Relaxed structures from a DFT study of the etch step SF6(g) → 4 F (each on 3 Mo) + SF2 (on 2 Mo) (SF6 breaking its S-F bond) on bare Mo(110)

They can include metastable forms and reference structures, such as a clean host or a free molecule. Learned potentials proposed many of the starting structures, and made any amorphous part.

A slab (F6Mo64S), relaxed in r2SCAN+rVV10 with the first 32 atoms held:
71
Lattice="10.8912 0 0 -3.6304 10.2683 0 0 0 25" pbc="T T F"
Mo 0.908 1.284 6
Mo 3.63 1.284 6
Mo 6.353 1.284 6
Mo 9.076 1.284 6
Mo 0 3.851 6
Mo 2.723 3.851 6
Mo 5.446 3.851 6
Mo 8.168 3.851 6
Mo -0.908 6.418 6
Mo 1.815 6.418 6
Mo 4.538 6.418 6
Mo 7.261 6.418 6
Mo -1.815 8.985 6
Mo 0.908 8.985 6
Mo 3.63 8.985 6
Mo 6.353 8.985 6
Mo 0 0 8.223
Mo 2.723 0 8.223
Mo 5.446 0 8.223
Mo 8.168 0 8.223
Mo -0.908 2.567 8.223
Mo 1.815 2.567 8.223
Mo 4.538 2.567 8.223
Mo 7.261 2.567 8.223
Mo -1.815 5.134 8.223
Mo 0.908 5.134 8.223
Mo 3.63 5.134 8.223
Mo 6.353 5.134 8.223
Mo -2.723 7.701 8.223
Mo 0 7.701 8.223
Mo 2.723 7.701 8.223
Mo 5.446 7.701 8.223
Mo 0.908 1.285 10.456
Mo 3.631 1.283 10.454
Mo 6.353 1.283 10.455
Mo 9.076 1.283 10.457
Mo 0.001 3.852 10.457
Mo 2.724 3.851 10.456
Mo 5.446 3.85 10.453
Mo 8.168 3.85 10.454
Mo -0.908 6.418 10.453
Mo 1.816 6.418 10.455
Mo 4.538 6.416 10.456
Mo 7.261 6.418 10.454
Mo -1.816 8.985 10.454
Mo 0.907 8.985 10.453
Mo 3.629 8.984 10.457
Mo 6.352 8.984 10.456
Mo 0 0 12.589
Mo 2.723 -0.001 12.588
Mo 5.444 0.002 12.586
Mo 8.169 0.001 12.589
Mo 1.814 2.563 12.585
Mo 4.539 2.563 12.584
Mo 7.261 2.567 12.589
Mo 9.983 2.566 12.589
Mo 0.902 5.134 12.584
Mo 3.635 5.13 12.588
Mo 6.357 5.134 12.584
Mo 9.073 5.135 12.586
Mo -2.722 7.702 12.588
Mo -0.004 7.704 12.583
Mo 2.721 7.706 12.584
Mo 5.45 7.703 12.584
F 3.544 5.218 15.678
F 1.335 5.466 15.902
F 2.66 7.263 15.86
S 2.597 5.941 16.727
F 3.861 6.413 17.535
F 2.538 4.62 17.577
F 1.656 6.66 17.758

A slab (F6Mo64S), relaxed in r2SCAN+rVV10 with the first 32 atoms held:
71
Lattice="10.8912 0 0 -3.6304 10.2683 0 0 0 25" pbc="T T F"
Mo 0.908 1.284 6
Mo 3.63 1.284 6
Mo 6.353 1.284 6
Mo 9.076 1.284 6
Mo 0 3.851 6
Mo 2.723 3.851 6
Mo 5.446 3.851 6
Mo 8.168 3.851 6
Mo -0.908 6.418 6
Mo 1.815 6.418 6
Mo 4.538 6.418 6
Mo 7.261 6.418 6
Mo -1.815 8.985 6
Mo 0.908 8.985 6
Mo 3.63 8.985 6
Mo 6.353 8.985 6
Mo 0 0 8.223
Mo 2.723 0 8.223
Mo 5.446 0 8.223
Mo 8.168 0 8.223
Mo -0.908 2.567 8.223
Mo 1.815 2.567 8.223
Mo 4.538 2.567 8.223
Mo 7.261 2.567 8.223
Mo -1.815 5.134 8.223
Mo 0.908 5.134 8.223
Mo 3.63 5.134 8.223
Mo 6.353 5.134 8.223
Mo -2.723 7.701 8.223
Mo 0 7.701 8.223
Mo 2.723 7.701 8.223
Mo 5.446 7.701 8.223
Mo 0.907 1.283 10.457
Mo 3.631 1.284 10.456
Mo 6.353 1.284 10.454
Mo 9.076 1.284 10.455
Mo 5.446 3.85 10.454
Mo 0 3.851 10.456
Mo 2.724 3.852 10.457
Mo 8.169 3.85 10.454
Mo -0.907 6.417 10.454
Mo 1.814 6.418 10.454
Mo 4.538 6.419 10.455
Mo 7.261 6.418 10.454
Mo -1.815 8.985 10.455
Mo 0.907 8.985 10.453
Mo 3.63 8.985 10.454
Mo 6.352 8.983 10.457
Mo 0.002 0.003 12.587
Mo 2.724 0 12.588
Mo 5.445 0.001 12.588
Mo 8.166 0.006 12.582
Mo -0.908 2.568 12.587
Mo 1.815 2.567 12.59
Mo 4.538 2.564 12.586
Mo 7.262 2.566 12.587
Mo -1.816 5.135 12.588
Mo 0.905 5.134 12.586
Mo 3.628 5.131 12.583
Mo 6.356 5.128 12.579
Mo -2.717 7.702 12.584
Mo 0 7.702 12.588
Mo 2.718 7.702 12.582
Mo 5.446 7.703 12.59
F 5.528 7.64 15.634
F 4.803 5.541 15.904
F 3.378 7.245 16.094
S 4.747 6.857 16.777
F 6.119 6.473 17.441
F 4.695 8.175 17.634
F 3.973 6.083 17.903
